Relaxed structures from a DFT study of interstitial As in B4C (Cm)

They can include metastable forms and reference structures, such as a clean host or a free molecule. Learned potentials proposed many of the starting structures, and made any amorphous part.

A periodic cell (AsB96C24, charge -1), relaxed in HSE06:
121
Lattice="-4.8622 0 8.8409 -8.7521 -5.594 -0.0004 8.7521 -5.594 0.0004" pbc="T T T"
B -4.328 -8.383 0.02
C -2.597 -8.376 0.001
B -8.735 -5.59 0.036
C -7.011 -5.594 0.014
B -4.35 -2.813 0.02
C -2.629 -2.796 0.001
B 0.927 -7.018 0.498
B 5.269 -6.97 0.545
B -3.473 -4.236 0.547
B 5.29 -4.228 0.531
B 0.954 -4.143 0.452
B 0.88 -9.747 0.563
B -3.461 -6.949 0.55
B 0.879 -1.433 0.562
B 2.428 -6.493 1.31
B 2.45 -4.678 1.283
B -0.488 -4.64 1.332
B -1.962 -9.296 1.363
B -4.918 -7.48 1.447
B -1.946 -7.49 1.372
B 3.83 -7.49 1.432
B -6.373 -6.505 1.385
B -0.504 -6.482 1.384
B -6.375 -4.697 1.376
B -1.957 -3.681 1.354
B 3.856 -3.699 1.424
B -1.981 -1.888 1.365
B -0.552 -10.28 1.462
B -4.929 -3.712 1.451
B -0.559 -0.902 1.462
B 1.037 -7.025 2.213
B 1.075 -4.119 2.164
B 0.932 -9.738 2.322
B -3.395 -6.977 2.293
B 5.323 -6.969 2.289
B -3.406 -4.214 2.286
B 5.345 -4.224 2.28
B 0.92 -1.449 2.332
B 1.875 -5.57 2.734
B 0.136 -5.516 2.705
B -2.52 -8.419 2.824
B -6.942 -5.593 2.815
B -2.542 -2.775 2.814
B -4.319 -8.389 2.903
B -8.731 -5.594 2.937
B -4.346 -2.796 2.916
C 1.009 -8.357 3.092
C -3.309 -5.596 3.098
C 5.448 -5.596 3.119
C 1.008 -2.842 3.113
B -4.651 -5.566 3.569
B 4.103 -5.597 3.597
B -0.361 -3.351 3.606
B -0.332 -7.92 3.683
C -1.662 -8.529 4.141
C -5.977 -5.569 4.099
C 2.756 -5.573 4.1
B -0.758 -4.972 4.063
C -1.654 -2.722 4.123
C -0.51 -6.527 4.282
B -6.79 -8.362 4.39
C -5.048 -8.376 4.392
B 1.905 -8.378 4.408
C -9.451 -5.606 4.427
B -2.472 -5.557 4.444
C -5.095 -2.783 4.409
B -2.443 -0.021 4.46
B -5.899 -6.932 4.94
B 2.882 -4.196 4.949
B -1.564 -9.816 4.958
B -1.78 -7.185 4.961
B 2.795 -6.956 4.962
B -5.946 -4.207 4.952
B -1.916 -4.016 4.958
B -1.547 -1.417 4.951
B -4.376 -9.281 5.782
B -4.407 -7.486 5.768
B -0.042 -6.716 5.78
B -8.796 -6.493 5.785
B -8.805 -4.708 5.786
As 0.068 -4.596 5.773
B -4.472 -3.677 5.808
B -4.439 -1.89 5.781
B -2.982 -10.302 5.89
B 1.397 -7.543 5.935
B -7.324 -7.409 5.862
B -3.022 -6.512 5.877
B -3.102 -4.665 5.928
B -7.381 -3.718 5.87
B 1.599 -3.52 5.938
B -2.996 -0.918 5.888
B -5.776 -9.787 6.73
B -1.539 -7.058 6.748
B 2.889 -6.962 6.72
B -5.812 -6.935 6.696
B -10.229 -4.196 6.717
B -5.873 -4.205 6.706
B -1.475 -1.425 6.713
B -1.63 -4.146 6.798
B -4.926 -8.363 7.228
B -9.352 -5.604 7.238
B -4.995 -2.781 7.23
B -0.704 -5.671 7.309
B -2.45 -5.612 7.341
B -6.691 -8.325 7.384
B -11.151 -5.606 7.361
B -6.765 -2.811 7.361
C -5.697 -5.577 7.506
C 3.027 -5.574 7.547
C -1.341 -8.435 7.564
C -1.34 -2.776 7.577
B -2.675 -8.409 8.031
B -7.04 -5.579 7.997
B 1.689 -5.629 8.044
B -2.689 -2.737 8.016
C -4.014 -8.393 8.52
C -8.378 -5.594 8.518
C 0.33 -5.608 8.513
C -4.031 -2.758 8.488
B -4.815 -5.577 8.804
C -3.097 -5.592 8.793

A periodic cell (AsB96C24, charge -2, atomic moments summing to 0.6 μB), relaxed in HSE06:
121
Lattice="-4.8622 0 8.8409 -8.7521 -5.594 -0.0004 8.7521 -5.594 0.0004" pbc="T T T"
B -8.678 -5.642 0.028
B -4.319 -2.807 0.009
B -3.413 -6.98 0.439
B 0.924 -9.765 0.499
B 0.922 -7.032 0.5
B 5.311 -6.955 0.521
B 5.29 -4.297 0.476
B -3.457 -4.241 0.534
B 0.906 -4.17 0.508
B 0.96 -1.446 0.525
B -1.951 -9.336 1.3
B -4.856 -7.475 1.314
B -1.921 -7.525 1.267
B -6.294 -6.478 1.329
B 2.425 -6.512 1.335
B -6.315 -4.68 1.327
B 2.411 -4.712 1.32
B -1.941 -1.912 1.35
B -0.516 -10.304 1.411
B 3.865 -7.492 1.429
B -0.523 -6.515 1.392
B -0.539 -4.695 1.409
B -4.892 -3.705 1.436
B -1.965 -3.716 1.355
B 3.852 -3.715 1.376
B -0.504 -0.928 1.434
B 0.988 -9.762 2.249
B -7.744 -7.015 2.242
B -3.304 -6.952 2.152
B 0.973 -7.023 2.247
B 0.979 -4.156 2.249
B 5.358 -4.24 2.247
B -3.415 -4.257 2.299
B -3.389 -1.383 2.287
B -2.504 -8.402 2.716
B -4.28 -8.31 2.749
B -6.874 -5.561 2.779
B 1.842 -5.612 2.762
B -2.472 -2.817 2.797
B -8.66 -5.612 2.874
B 0.04 -5.6 2.877
B -4.297 -2.805 2.906
C 1.152 -2.762 3
C 1.099 -8.386 3.093
C -3.368 -5.656 3.063
C 5.459 -5.611 3.121
B -0.251 -8.403 3.554
B -4.73 -6.092 3.629
B 4.148 -5.288 3.717
C -4.995 -7.638 4.008
B 0.006 -2.975 3.989
C -1.599 -8.428 4.056
C 2.736 -5.603 4.064
C -6 -5.426 4.093
C -1.512 -2.858 4.069
B -6.526 -8.322 4.154
B 1.968 -8.348 4.426
C -9.375 -5.616 4.368
B -2.476 -5.639 4.375
C -0.727 -5.644 4.377
C -5.038 -2.769 4.392
B -2.326 -0.066 4.382
B -1.468 -9.8 4.919
B -1.563 -7.062 4.923
B 2.861 -6.943 4.93
B -6.052 -6.756 4.884
B -1.63 -4.191 4.918
B -5.901 -4.15 4.917
B -1.479 -1.508 4.917
B 2.479 -4.342 5.007
B 0.971 -3.374 5.284
As -4.296 -9.413 5.443
B -4.403 -7.396 5.618
B -8.742 -6.459 5.726
B -8.73 -4.684 5.748
B -4.407 -3.693 5.749
B -4.384 -1.903 5.75
B -7.343 -7.384 5.775
B -0.085 -6.57 5.78
B -3.003 -6.507 5.846
B -0.148 -4.808 5.765
B -3.02 -4.718 5.828
B -2.903 -0.982 5.843
B -2.763 -10.451 5.912
B 1.406 -7.47 5.874
B -7.325 -3.675 5.855
B 1.436 -4.424 6.361
B -5.847 -6.992 6.648
B -1.519 -7.068 6.686
B -10.135 -4.204 6.701
B -5.825 -4.211 6.674
B -1.507 -4.229 6.674
B -1.392 -1.466 6.67
B -5.803 -1.368 6.705
B 3.009 -4.346 6.815
B -5.006 -8.381 7.213
B -9.268 -5.619 7.194
B -4.944 -2.799 7.204
B -6.813 -8.458 7.253
B -0.671 -5.673 7.261
B -2.418 -5.631 7.32
B -6.74 -2.797 7.336
B -11.039 -5.662 7.356
C -1.321 -8.435 7.529
C -5.672 -5.613 7.482
C -1.296 -2.845 7.472
C 3.145 -5.669 7.599
B 1.646 -5.458 7.626
B -2.671 -8.401 7.986
B -7.007 -5.579 7.962
B -2.637 -2.822 7.97
C -4.023 -8.391 8.46
C 0.381 -5.656 8.46
C -8.336 -5.589 8.476
C -3.975 -2.805 8.485
C -7.461 -8.425 8.759
C -11.806 -5.598 8.819
B -4.822 -5.604 8.818
C -3.108 -5.612 8.805
C -7.459 -2.801 8.826
B -0.42 -2.837 8.783

A periodic cell (AsB96C24, charge -3), relaxed in HSE06:
121
Lattice="-4.8622 0 8.8409 -8.7521 -5.594 -0.0004 8.7521 -5.594 0.0004" pbc="T T T"
B -8.671 -5.643 0.025
B -4.323 -2.808 0.01
B -3.416 -6.985 0.434
B 0.929 -9.764 0.498
B 0.927 -7.032 0.5
B 5.31 -6.958 0.52
B 5.292 -4.306 0.465
B -3.453 -4.243 0.53
B 0.907 -4.169 0.514
B 0.962 -1.449 0.533
B -1.95 -9.339 1.285
B -4.857 -7.483 1.315
B -1.924 -7.529 1.257
B -6.294 -6.486 1.339
B 2.428 -6.51 1.338
B -6.312 -4.686 1.331
B 2.411 -4.712 1.323
B -1.942 -1.915 1.348
B -0.512 -10.305 1.406
B 3.867 -7.494 1.432
B -0.522 -6.517 1.391
B -0.536 -4.696 1.413
B -4.89 -3.709 1.436
B -1.962 -3.718 1.355
B 3.854 -3.724 1.374
B -0.502 -0.93 1.434
B -3.305 -6.959 2.147
B 0.976 -7.021 2.249
B 5.368 -4.253 2.236
B -7.762 -4.17 2.249
B -7.747 -7.025 2.257
B -3.412 -4.261 2.296
B 0.979 -4.158 2.258
B -3.386 -1.382 2.288
B -2.503 -8.408 2.704
B -4.285 -8.322 2.751
B -6.872 -5.563 2.785
B 1.855 -5.609 2.769
B -2.469 -2.819 2.797
B -8.659 -5.612 2.876
B 0.045 -5.602 2.88
B -4.293 -2.806 2.905
C 1.137 -2.773 3.032
C 1.1 -8.386 3.094
C -3.367 -5.662 3.058
C 5.467 -5.62 3.111
B -0.25 -8.402 3.557
B -4.726 -6.099 3.639
B 4.197 -5.154 3.746
C -1.601 -8.429 4.05
C -4.994 -7.642 4.012
B 0 -2.968 4.037
C 2.761 -5.573 4.058
C -5.994 -5.425 4.093
C -1.52 -2.858 4.08
B -6.542 -8.335 4.195
B 1.975 -8.338 4.426
C -9.374 -5.611 4.37
B -2.479 -5.638 4.374
C -0.725 -5.641 4.38
C -5.035 -2.763 4.389
B -2.324 -0.064 4.378
B -1.473 -9.8 4.921
B -1.567 -7.064 4.922
B 2.874 -6.921 4.916
B -6.061 -6.759 4.892
B -1.648 -4.193 4.924
B -5.9 -4.147 4.915
B -1.478 -1.503 4.921
B 2.421 -4.355 5.034
As -4.299 -9.445 5.377
B 0.948 -3.353 5.377
B -4.397 -7.42 5.599
B -8.735 -6.448 5.724
B -8.73 -4.676 5.747
B -4.411 -3.692 5.748
B -4.379 -1.899 5.746
B -7.334 -7.357 5.776
B -0.093 -6.57 5.776
B -3.012 -6.515 5.841
B -0.153 -4.795 5.763
B -3.034 -4.728 5.827
B -2.897 -0.977 5.847
B -2.767 -10.446 5.927
B 1.408 -7.459 5.868
B -7.323 -3.667 5.852
B 1.437 -4.466 6.371
B -5.817 -6.992 6.646
B -1.524 -7.071 6.68
B -10.134 -4.204 6.703
B -5.825 -4.205 6.673
B -1.522 -4.234 6.67
B -1.389 -1.464 6.67
B -5.795 -1.355 6.699
B -5.708 -9.912 6.804
B -6.882 -8.476 7.201
B -5.045 -8.385 7.224
B -9.262 -5.617 7.193
B -4.945 -2.792 7.201
B -0.672 -5.677 7.256
B -2.419 -5.634 7.32
B -6.738 -2.79 7.332
B -11.031 -5.663 7.359
C -1.328 -8.436 7.531
C -5.66 -5.608 7.481
C -1.301 -2.846 7.468
C 3.166 -5.657 7.59
B 1.661 -5.483 7.598
B -6.999 -5.598 7.946
B -2.691 -8.398 7.956
B -2.642 -2.824 7.963
C -4.033 -8.391 8.459
C 0.388 -5.666 8.451
C -8.326 -5.592 8.473
C -3.976 -2.805 8.487
C -7.478 -8.428 8.738
C -11.799 -5.602 8.825
B -4.82 -5.6 8.821
C -3.106 -5.612 8.808
C -7.46 -2.802 8.824
B -0.428 -2.843 8.782

A periodic cell (AsB96C24, charge +3), relaxed in DD-RSH-CAM:
121
Lattice="-4.8622 0 8.8409 -8.7521 -5.594 -0.0004 8.7521 -5.594 0.0004" pbc="T T T"
B -4.345 -8.375 0.014
B 0.949 -1.455 0.408
B 0.895 -9.726 0.464
B -3.474 -6.952 0.535
B 0.871 -7.011 0.524
B 5.253 -6.94 0.515
B -3.505 -4.224 0.517
B 5.261 -4.231 0.513
B 0.885 -4.139 0.505
B -0.547 -10.263 1.324
B -1.98 -9.286 1.329
B -1.977 -7.481 1.348
B -6.318 -6.485 1.265
B -6.337 -4.673 1.278
B 2.378 -4.677 1.344
B -1.999 -3.698 1.332
B -1.985 -1.899 1.316
B -0.525 -0.948 1.294
B -4.925 -7.471 1.402
B 3.805 -7.468 1.417
B -0.568 -6.48 1.428
B 2.379 -6.48 1.351
B -0.569 -4.662 1.418
B -4.938 -3.687 1.409
B 3.806 -3.693 1.417
B 1.02 -1.452 2.145
B 0.996 -9.734 2.187
B -3.421 -6.959 2.27
B 0.938 -7.004 2.268
B 5.322 -6.963 2.259
B -3.436 -4.217 2.262
B 5.327 -4.209 2.262
B 0.935 -4.146 2.269
B -8.577 -5.618 2.574
B -6.858 -5.588 2.694
B -2.551 -8.382 2.788
B 1.804 -5.57 2.789
B -2.572 -2.798 2.771
B -4.349 -8.377 2.887
B 0.016 -5.578 2.901
B -4.372 -2.785 2.891
C 1.049 -8.405 3.068
C -3.296 -5.587 3.087
C 5.41 -5.593 3.081
C 1.047 -2.741 3.087
B -0.292 -8.354 3.549
B -4.644 -5.556 3.549
B 4.043 -5.588 3.524
B -0.318 -2.827 3.53
C -5.991 -5.562 4.046
C -1.623 -8.361 4.106
C 2.728 -5.558 4.089
C -1.661 -2.836 4.103
As -9.354 -5.687 4.286
C -5.072 -8.355 4.371
B 1.906 -8.378 4.401
B -6.809 -8.333 4.4
B -2.444 -5.594 4.408
C -0.708 -5.584 4.392
C -5.122 -2.772 4.371
B 6.134 -5.606 4.465
B -1.567 -7 4.948
B -5.857 -6.917 4.909
B 2.735 -6.927 4.926
B -5.953 -4.212 4.924
B -1.57 -4.2 4.927
B 2.802 -4.189 4.924
B -1.663 -9.658 5
B -1.902 -1.599 5.056
B -4.448 -9.24 5.745
B -4.458 -3.665 5.737
B -4.573 -1.875 5.734
B -4.387 -7.47 5.751
B 1.338 -7.466 5.848
B -0.06 -6.477 5.765
B -0.044 -4.685 5.751
B 1.371 -3.644 5.844
B -3.07 -10.23 5.871
B -7.212 -7.39 5.881
B -2.994 -6.481 5.864
B -3.025 -4.659 5.85
B -8.691 -4.638 5.911
B -7.35 -3.645 5.881
B -3.281 -0.842 5.872
C -8.382 -6.298 5.95
B -9.346 -7.381 6.324
B -5.866 -9.773 6.672
B -1.494 -9.766 6.717
B -1.477 -7.011 6.691
B -5.766 -6.923 6.698
B 2.832 -6.946 6.684
B -5.854 -4.196 6.688
B -1.502 -4.207 6.681
B -2.04 -1.476 6.797
B -4.955 -8.359 7.201
B -0.605 -5.592 7.223
B -4.992 -2.778 7.198
B -6.735 -8.356 7.342
B -9.374 -5.653 7.255
B -11.25 -5.518 7.332
B -6.78 -2.772 7.342
B -2.412 -5.6 7.358
C -1.165 -2.772 7.42
C -1.339 -8.39 7.512
C -5.718 -5.562 7.517
C 3.02 -5.558 7.464
B -2.65 -2.923 7.69
B -2.675 -8.336 8.019
B -7.055 -5.572 8.031
B 1.687 -5.579 7.977
C -3.928 -2.828 8.415
C -4.023 -8.355 8.483
C -8.422 -5.603 8.511
C 0.347 -5.582 8.495
C -7.475 -8.372 8.819
B -0.471 -8.38 8.83
C -11.874 -5.559 8.784
B -4.853 -5.572 8.839
C -3.132 -5.58 8.832
B 3.912 -5.589 8.755
C -7.508 -2.787 8.812

A periodic cell (AsB96C24, charge +2, atomic moments summing to 0.7 μB), relaxed in DD-RSH-CAM:
121
Lattice="-4.8622 0 8.8409 -8.7521 -5.594 -0.0004 8.7521 -5.594 0.0004" pbc="T T T"
B -4.337 -8.369 0.021
B 0.944 -1.451 0.406
B 0.897 -9.726 0.455
B 0.853 -7.003 0.514
B -3.48 -6.93 0.545
B 5.252 -6.937 0.513
B -3.497 -4.205 0.529
B 5.262 -4.227 0.514
B 0.885 -4.142 0.484
B -0.547 -10.257 1.311
B -1.983 -9.283 1.338
B -6.325 -6.482 1.264
B 2.367 -6.48 1.341
B -6.336 -4.67 1.275
B 2.373 -4.682 1.332
B -2.001 -3.684 1.339
B -1.991 -1.89 1.32
B -0.531 -0.939 1.291
B -4.932 -7.474 1.405
B -1.984 -7.475 1.354
B 3.799 -7.461 1.412
B -0.582 -6.474 1.426
B -0.579 -4.653 1.408
B -4.939 -3.674 1.407
B 3.801 -3.694 1.411
B 1.01 -1.441 2.144
B 0.992 -9.732 2.176
B -3.431 -6.956 2.277
B 0.927 -7 2.26
B 5.313 -6.956 2.256
B -3.441 -4.202 2.269
B 5.316 -4.209 2.259
B 0.934 -4.145 2.251
B -8.598 -5.6 2.567
B -6.871 -5.585 2.686
B -2.56 -8.381 2.79
B 1.796 -5.572 2.78
B -2.577 -2.785 2.781
B -4.364 -8.381 2.885
B 0.01 -5.572 2.892
B -4.378 -2.778 2.886
C 1.038 -8.402 3.067
C -3.314 -5.579 3.092
C 5.38 -5.587 3.07
C 1.046 -2.745 3.071
B 4.025 -5.589 3.524
B -0.318 -2.824 3.51
B -0.304 -8.357 3.553
B -4.661 -5.56 3.562
C -1.637 -8.348 4.109
C -6.015 -5.576 4.051
C 2.713 -5.567 4.088
C -1.648 -2.836 4.087
As -9.341 -5.63 4.282
B -6.83 -8.353 4.389
C -5.099 -8.372 4.369
B 1.902 -8.38 4.401
B -2.449 -5.587 4.407
C -0.715 -5.582 4.388
B 6.142 -5.568 4.435
C -5.123 -2.78 4.363
B -1.57 -6.992 4.946
B -5.919 -6.928 4.922
B 2.756 -6.938 4.924
B -5.963 -4.215 4.925
B -1.578 -4.186 4.922
B 2.787 -4.203 4.919
B -1.729 -9.651 4.983
B -1.686 -1.552 5.029
B -4.465 -9.271 5.742
B -4.411 -7.484 5.732
B -0.061 -4.7 5.749
B -4.46 -3.685 5.729
B -4.526 -1.899 5.717
B -0.063 -6.482 5.767
B -3.027 -4.662 5.843
B -3.18 -0.904 5.829
B -3.086 -10.262 5.866
B -7.272 -7.493 5.936
B 1.353 -7.461 5.852
B -3.006 -6.481 5.856
B -8.676 -4.683 5.903
B 1.347 -3.685 5.85
B -7.363 -3.634 5.887
B -9.112 -7.362 6.375
C -8.135 -6.147 6.459
B -1.497 -9.752 6.7
B -1.488 -7.006 6.691
B 2.864 -6.96 6.675
B -5.751 -6.95 6.712
B -5.855 -4.223 6.687
B -1.503 -4.192 6.676
B 2.883 -4.201 6.681
B -1.89 -1.423 6.766
B -4.941 -8.386 7.194
B -0.616 -5.588 7.221
B -4.976 -2.796 7.188
B -2.424 -5.59 7.349
B -11.255 -5.524 7.323
B -6.767 -2.781 7.343
B -6.707 -8.394 7.372
B -9.476 -5.639 7.363
C -1.13 -2.757 7.419
C -1.342 -8.381 7.509
C -5.764 -5.595 7.518
C 3.024 -5.58 7.461
B -7.24 -5.694 7.68
B -2.603 -2.847 7.699
B -2.672 -8.339 8.019
B 1.688 -5.595 7.972
C -3.904 -2.818 8.398
C -4.02 -8.355 8.479
C 0.348 -5.576 8.489
C -8.463 -5.567 8.592
C -7.468 -8.368 8.835
B -0.471 -8.373 8.828
C -11.882 -5.559 8.776
B -4.908 -5.57 8.824
C -3.155 -5.58 8.818
B 3.912 -5.588 8.752
C -7.504 -2.787 8.815

A periodic cell (AsB96C24, charge +1), relaxed in DD-RSH-CAM:
121
Lattice="-4.8622 0 8.8409 -8.7521 -5.594 -0.0004 8.7521 -5.594 0.0004" pbc="T T T"
B -4.338 -8.356 0.023
B 0.903 -9.726 0.446
B 0.944 -1.448 0.402
B 0.854 -7.001 0.51
B -3.49 -6.905 0.549
B 5.249 -6.932 0.515
B 5.264 -4.216 0.508
B 0.884 -4.14 0.48
B -3.515 -4.195 0.563
B -0.543 -10.253 1.297
B -1.98 -9.275 1.33
B -1.986 -7.467 1.347
B -6.328 -6.478 1.265
B 2.364 -6.475 1.342
B -6.338 -4.664 1.28
B 2.371 -4.678 1.332
B -2.007 -3.676 1.346
B -1.994 -1.882 1.321
B -0.532 -0.931 1.284
B -4.934 -7.469 1.409
B 3.796 -7.452 1.417
B -0.582 -6.471 1.424
B -0.583 -4.65 1.406
B -4.946 -3.658 1.425
B 3.803 -3.687 1.409
B 1.003 -1.433 2.142
B 0.984 -9.732 2.17
B 0.93 -4.142 2.248
B 0.924 -7 2.259
B -3.43 -6.95 2.277
B 5.311 -6.945 2.259
B -3.448 -4.183 2.285
B 5.319 -4.201 2.251
B -8.619 -5.59 2.565
B -6.884 -5.582 2.686
B -2.555 -8.373 2.78
B 1.792 -5.571 2.779
B -2.575 -2.773 2.79
B -4.355 -8.382 2.882
B 0.007 -5.57 2.889
B -4.377 -2.764 2.897
C 1.031 -8.402 3.067
C -3.315 -5.572 3.098
C 5.365 -5.571 3.063
C 1.048 -2.745 3.065
B 4.016 -5.584 3.522
B -0.311 -2.801 3.528
B -0.308 -8.372 3.567
B -4.665 -5.559 3.558
C -6.018 -5.58 4.045
C -1.644 -8.341 4.106
C 2.707 -5.576 4.089
C -1.642 -2.832 4.091
As -9.359 -5.62 4.278
B -6.817 -8.356 4.381
C -5.084 -8.383 4.363
B 1.9 -8.389 4.403
B -2.449 -5.582 4.411
C -0.715 -5.579 4.387
B 6.131 -5.55 4.428
C -5.125 -2.78 4.369
B -1.571 -6.989 4.945
B -5.913 -6.938 4.911
B 2.751 -6.947 4.926
B -5.961 -4.221 4.927
B -1.575 -4.181 4.925
B 2.795 -4.208 4.916
B -1.761 -9.652 4.967
B -1.663 -1.53 5.016
B -4.457 -9.278 5.744
B -4.41 -7.487 5.73
B -0.058 -4.7 5.745
B -4.465 -3.693 5.738
B -4.527 -1.906 5.72
B -0.063 -6.484 5.765
B 1.356 -3.688 5.845
B -3.168 -0.924 5.818
B -3.087 -10.27 5.859
B -7.263 -7.508 5.901
B 1.347 -7.475 5.853
B -3.004 -6.482 5.858
B -8.612 -4.772 5.9
B -3.024 -4.661 5.85
B -7.363 -3.654 5.883
B -9.078 -7.363 6.443
C -8.094 -6.214 6.506
B -1.48 -9.77 6.678
B -5.752 -6.955 6.702
B -1.486 -7.009 6.691
B 2.858 -6.971 6.676
B -5.863 -4.238 6.696
B -1.498 -4.19 6.679
B 2.887 -4.206 6.677
B -1.883 -1.433 6.754
B -4.94 -8.39 7.188
B -0.613 -5.588 7.218
B -4.985 -2.804 7.192
B -2.42 -5.59 7.348
B -11.222 -5.524 7.321
B -6.775 -2.793 7.345
B -6.7 -8.401 7.356
B -9.448 -5.63 7.374
C -1.136 -2.763 7.43
C -1.333 -8.389 7.501
C -5.791 -5.612 7.526
C 3.025 -5.587 7.456
B -7.289 -5.746 7.718
B -2.623 -2.808 7.661
B -2.666 -8.354 7.998
B 1.692 -5.593 7.971
C -3.909 -2.818 8.396
C -4.012 -8.352 8.472
C 0.35 -5.571 8.488
C -8.482 -5.52 8.63
B 3.921 -5.586 8.742
C -7.468 -8.358 8.827
B -0.478 -8.369 8.835
C -11.872 -5.557 8.77
B -4.916 -5.571 8.82
C -3.156 -5.577 8.816
C -7.512 -2.785 8.823

A periodic cell (AsB96C24, atomic moments summing to 0.6 μB), relaxed in DD-RSH-CAM:
121
Lattice="-4.8622 0 8.8409 -8.7521 -5.594 -0.0004 8.7521 -5.594 0.0004" pbc="T T T"
B -4.332 -8.359 0.01
B 0.925 -1.444 0.416
B 0.897 -9.723 0.451
B 0.856 -7 0.507
B -3.491 -6.904 0.54
B 5.248 -6.934 0.514
B 5.266 -4.213 0.502
B 0.873 -4.144 0.489
B -3.518 -4.201 0.559
B -0.547 -10.248 1.303
B -1.982 -9.27 1.327
B -1.988 -7.466 1.339
B -6.337 -6.476 1.266
B 2.363 -6.473 1.339
B -6.344 -4.665 1.281
B 2.369 -4.678 1.329
B -2.01 -3.678 1.347
B -1.998 -1.883 1.325
B -0.54 -0.923 1.295
B -4.936 -7.469 1.4
B 3.794 -7.453 1.413
B -0.581 -6.476 1.425
B -0.585 -4.657 1.413
B -4.949 -3.658 1.421
B 3.804 -3.686 1.402
B 0.983 -9.73 2.174
B 5.32 -4.197 2.241
B 0.997 -1.429 2.152
B 0.925 -7.003 2.26
B -3.432 -6.949 2.268
B 5.308 -6.945 2.259
B -3.453 -4.183 2.283
B 0.928 -4.144 2.254
B -8.623 -5.583 2.575
B -6.886 -5.582 2.69
B -2.558 -8.368 2.772
B 1.796 -5.572 2.779
B -2.58 -2.774 2.79
B -4.355 -8.382 2.873
B 0.009 -5.574 2.889
B -4.38 -2.764 2.896
C 1.03 -8.401 3.072
C -3.311 -5.574 3.095
C 5.371 -5.564 3.051
C 1.042 -2.745 3.074
B 4.032 -5.59 3.537
B -0.311 -8.399 3.577
B -4.659 -5.56 3.56
B -0.313 -2.78 3.561
C -6.01 -5.578 4.045
C -1.653 -8.335 4.094
C 2.715 -5.581 4.088
C -1.656 -2.834 4.087
As -9.353 -5.604 4.291
B -6.813 -8.353 4.389
C -5.076 -8.382 4.358
B 1.901 -8.393 4.407
B -2.444 -5.582 4.411
C -0.709 -5.583 4.385
B 6.122 -5.542 4.429
C -5.123 -2.78 4.372
B -1.777 -9.652 4.949
B -1.565 -6.99 4.939
B 2.752 -6.951 4.928
B -5.889 -6.942 4.913
B -5.954 -4.221 4.931
B -1.571 -4.181 4.924
B 2.802 -4.209 4.918
B -1.62 -1.558 5.061
B -4.444 -9.278 5.74
B -4.386 -7.495 5.729
B -0.053 -4.694 5.744
B -4.455 -3.694 5.744
B -4.519 -1.9 5.719
B -0.059 -6.483 5.76
B 1.373 -3.68 5.844
B -3.17 -0.902 5.785
B -3.081 -10.27 5.856
B -7.234 -7.485 5.9
B 1.348 -7.479 5.853
B -2.992 -6.487 5.853
B -8.591 -4.796 5.913
B -3.017 -4.667 5.85
B -7.358 -3.661 5.888
B -9.17 -7.374 6.398
C -8.099 -6.263 6.479
B -5.726 -6.955 6.69
B -1.48 -7.007 6.688
B 2.862 -6.972 6.677
B -10.216 -4.189 6.671
B -5.857 -4.239 6.7
B -1.498 -4.183 6.678
B 2.897 -4.205 6.671
B -1.946 -1.44 6.829
B -4.929 -8.388 7.184
B -0.612 -5.583 7.211
B -4.977 -2.802 7.195
B -6.692 -8.397 7.342
B -2.421 -5.584 7.338
B -11.239 -5.517 7.326
B -6.77 -2.793 7.344
B -9.445 -5.645 7.362
C -1.134 -2.771 7.43
C -1.324 -8.391 7.493
C -5.804 -5.616 7.523
C 3.024 -5.585 7.457
B -7.315 -5.769 7.695
B -2.637 -2.7 7.72
B -2.659 -8.369 7.982
B 1.688 -5.588 7.963
C -3.93 -2.824 8.426
C -4.002 -8.354 8.471
C 0.35 -5.573 8.485
C -8.49 -5.522 8.623
C -7.462 -8.354 8.817
B -0.478 -8.37 8.831
B -4.928 -5.573 8.821
C -3.16 -5.576 8.812
B 3.911 -5.582 8.751
C -11.891 -5.548 8.773
C -7.51 -2.787 8.823
